Relaxed structures from a DFT study of one Ir atom on free-standing graphene with a six-atom hole (one ring)

They can include metastable forms and reference structures, such as a clean host or a free molecule. Learned potentials proposed many of the starting structures, and made any amorphous part.

A slab (C66Ir, net moment 2 μB), relaxed in r2SCAN+rVV10:
67
Lattice="14.7285 0 0 -7.3642 12.7552 0 0 0 14" pbc="T T F"
C 3.673 0.733 0.028
C 6.129 0.721 0.029
C 8.581 0.708 0.029
C 11.052 0.691 0.029
C 12.342 1.282 0.028
C 4.908 1.441 0.028
C 7.354 1.426 0.029
C 9.817 1.409 0.029
C 2.522 1.478 0.028
C 12.287 2.724 0.028
C 2.452 2.848 0.028
C 7.358 2.848 0.029
C 9.813 2.824 0.029
C 0.004 2.908 0.027
C 4.907 2.854 0.028
C -1.235 3.502 0.027
C 11.055 3.496 0.028
C 1.214 3.551 0.027
C 3.681 3.562 0.028
C 6.135 3.564 0.029
C 8.585 3.551 0.029
C -1.252 4.941 0.027
C 11.031 4.94 0.028
C 1.204 4.971 0.027
C 3.669 4.98 0.028
C 6.126 4.981 0.028
C 8.575 4.972 0.028
C -2.483 5.659 0.028
C -0.032 5.66 0.027
C 2.433 5.678 0.027
C 4.891 5.688 0.028
C 7.348 5.693 0.028
C 9.8 5.679 0.028
C -2.494 7.084 0.028
C -0.04 7.083 0.027
C 2.42 7.087 0.027
C 4.883 7.108 0.028
C 7.334 7.12 0.028
C 9.774 7.116 0.028
C -3.725 7.809 0.028
C -1.267 7.794 0.028
C 1.183 7.789 0.027
C 3.644 7.796 0.028
C 6.109 7.83 0.028
C 8.535 7.859 0.028
C -3.73 9.234 0.028
C -1.269 9.212 0.028
C 1.179 9.206 0.028
C 3.628 9.209 0.028
C 6.102 9.255 0.028
C 8.484 9.311 0.028
C -2.497 9.93 0.028
C -0.046 9.919 0.028
C 2.4 9.911 0.028
C 4.843 9.916 0.028
C -4.969 9.968 0.028
C 7.261 10.083 0.028
C -4.863 11.339 0.029
C -2.474 11.345 0.028
C -0.033 11.341 0.028
C 2.409 11.325 0.029
C 4.847 11.322 0.029
C 1.192 12.045 0.029
C 3.63 12.024 0.029
C -3.702 12.065 0.028
C -1.249 12.056 0.029
Ir 6.498 12.26 0.028

A slab (C66Ir, net moment 1 μB), relaxed in r2SCAN+rVV10:
67
Lattice="14.7285 0 0 -7.3642 12.7552 0 0 0 14" pbc="T T F"
C 3.629 0.714 0.02
C 6.122 0.712 0.019
C 8.607 0.712 0.019
C 11.1 0.713 0.02
C 4.885 1.418 0.02
C 7.364 1.414 0.019
C 9.843 1.418 0.019
C 2.494 1.49 0.02
C 12.235 1.49 0.02
C 4.898 2.834 0.02
C 7.364 2.832 0.019
C 9.83 2.835 0.019
C 2.447 2.859 0.02
C 12.28 2.86 0.019
C -0.001 2.954 0.02
C 6.134 3.54 0.02
C 8.594 3.54 0.019
C -1.222 3.581 0.019
C 1.22 3.579 0.02
C 3.683 3.56 0.02
C 11.043 3.562 0.019
C -1.226 5.003 0.019
C 1.223 5.002 0.02
C 3.68 4.976 0.02
C 6.133 4.952 0.02
C 8.594 4.953 0.019
C 11.046 4.978 0.019
C -2.46 5.7 0.019
C -0.001 5.709 0.019
C 2.457 5.698 0.02
C 4.906 5.67 0.02
C 7.363 5.659 0.019
C 9.819 5.673 0.019
C -2.462 7.114 0.019
C -0.001 7.127 0.019
C 2.459 7.112 0.02
C 4.907 7.084 0.02
C 7.363 7.066 0.019
C 9.818 7.087 0.019
C -3.697 7.816 0.019
C -1.233 7.828 0.019
C 1.231 7.828 0.019
C 3.693 7.813 0.02
C 6.138 7.777 0.02
C 8.586 7.782 0.019
C -3.71 9.237 0.019
C -1.239 9.244 0.019
C 1.237 9.244 0.019
C 3.707 9.235 0.02
C 6.138 9.178 0.02
C 8.584 9.184 0.019
C -4.951 9.943 0.019
C -2.483 9.943 0.019
C -0.001 9.945 0.019
C 2.48 9.943 0.02
C 4.946 9.937 0.02
C 7.359 9.902 0.02
C -5.097 11.366 0.019
C -2.524 11.356 0.019
C 0 11.36 0.019
C 2.524 11.356 0.02
C 5.099 11.363 0.02
Ir 7.336 11.759 0.02
C -3.81 12.036 0.019
C 3.81 12.036 0.02
C -1.259 12.055 0.019
C 1.259 12.055 0.019

A slab (C66Ir, net moment 3 μB), relaxed in r2SCAN+rVV10:
67
Lattice="14.7285 0 0 -7.3642 12.7552 0 0 0 14" pbc="T T F"
C 3.696 0.733 7.002
C 6.15 0.72 7.006
C 8.601 0.707 7.008
C 11.071 0.685 7.005
C 12.376 1.27 7.002
C 4.93 1.44 7.003
C 7.376 1.425 7.006
C 9.839 1.406 7.006
C 2.543 1.476 6.998
C 12.313 2.719 6.999
C 2.474 2.847 6.994
C 7.38 2.847 7.003
C 9.837 2.822 7.003
C 0.027 2.905 6.994
C 4.929 2.854 6.999
C -1.212 3.501 6.995
C 1.236 3.55 6.992
C 11.081 3.493 7
C 3.704 3.561 6.995
C 6.157 3.563 7
C 8.609 3.55 7.002
C -1.23 4.941 6.995
C 11.053 4.938 6.998
C 1.226 4.971 6.992
C 3.691 4.978 6.994
C 6.148 4.98 6.998
C 8.597 4.972 7
C -2.46 5.658 6.997
C -0.01 5.66 6.993
C 2.454 5.676 6.993
C 4.914 5.686 6.996
C 7.371 5.694 6.999
C 9.822 5.68 6.999
C -2.473 7.085 6.998
C -0.017 7.082 6.996
C 2.442 7.085 6.996
C 4.904 7.106 6.997
C 7.355 7.12 6.998
C 9.795 7.118 6.999
C -3.702 7.811 6.999
C -1.245 7.794 6.999
C 1.207 7.788 6.998
C 3.666 7.792 6.998
C 6.128 7.828 6.998
C 8.556 7.865 6.999
C -3.709 9.234 7.001
C -1.246 9.213 7.002
C 1.203 9.207 7.003
C 3.651 9.205 7.002
C 6.117 9.253 6.999
C 8.503 9.318 6.999
C -2.476 9.931 7.003
C -0.024 9.92 7.005
C 2.422 9.91 7.005
C 4.864 9.906 7.002
C -4.948 9.97 7
C 7.275 10.098 6.999
C -4.843 11.341 7.002
C -2.453 11.345 7.005
C -0.013 11.341 7.007
C 2.43 11.328 7.008
C 4.88 11.325 7.004
C 1.212 12.047 7.008
C 3.646 12.027 7.007
C -3.679 12.065 7.003
C -1.228 12.056 7.006
Ir 6.5 12.234 7

A slab (C66Ir, net moment 3 μB), relaxed in r2SCAN+rVV10:
67
Lattice="14.7285 0 0 -7.3642 12.7552 0 0 0 14" pbc="T T F"
C 3.656 0.677 0.002
C 6.124 0.7 0.001
C 8.573 0.713 0.001
C 11.028 0.725 0.001
C 2.348 1.26 0.002
C 4.886 1.399 0.002
C 7.348 1.418 0.001
C 9.794 1.433 0.001
C 12.181 1.469 0.001
C 2.41 2.711 0.002
C 4.887 2.815 0.002
C 7.343 2.84 0.001
C 9.795 2.847 0.001
C 12.248 2.84 0.001
C -0.033 2.897 0.001
C -1.243 3.542 0.001
C 1.207 3.492 0.002
C 3.642 3.484 0.002
C 6.114 3.542 0.001
C 8.566 3.556 0.001
C 11.018 3.554 0.001
C 1.224 4.932 0.002
C 3.669 4.93 0.002
C -1.232 4.963 0.001
C 6.126 4.965 0.002
C 8.575 4.973 0.001
C 11.032 4.971 0.001
C -2.46 5.669 0.001
C 0.004 5.652 0.001
C 2.454 5.65 0.002
C 4.9 5.672 0.002
C 7.352 5.686 0.001
C 9.808 5.68 0.001
C -2.448 7.079 0.001
C 0.011 7.074 0.001
C 2.467 7.077 0.002
C 4.928 7.11 0.002
C 7.368 7.113 0.001
C 9.818 7.1 0.001
C -3.672 7.786 0.001
C -1.212 7.781 0.001
C 1.24 7.786 0.001
C 3.696 7.802 0.002
C 8.594 7.823 0.001
C 6.166 7.856 0.002
C -3.658 9.2 0.001
C -1.208 9.199 0.001
C 1.241 9.205 0.001
C 3.703 9.226 0.002
C 8.603 9.249 0.002
C 6.219 9.31 0.002
C -4.871 9.902 0.001
C -2.427 9.903 0.001
C 0.018 9.912 0.001
C 2.47 9.923 0.001
C 4.941 9.961 0.002
C 7.445 10.089 0.002
C -4.882 11.321 0.002
C -2.433 11.32 0.001
C 0.009 11.333 0.001
C 2.448 11.338 0.001
C 4.837 11.333 0.002
C -3.647 12.02 0.002
C -1.216 12.039 0.001
C 1.223 12.048 0.001
C 3.673 12.057 0.001
Ir -6.49 12.253 0.001
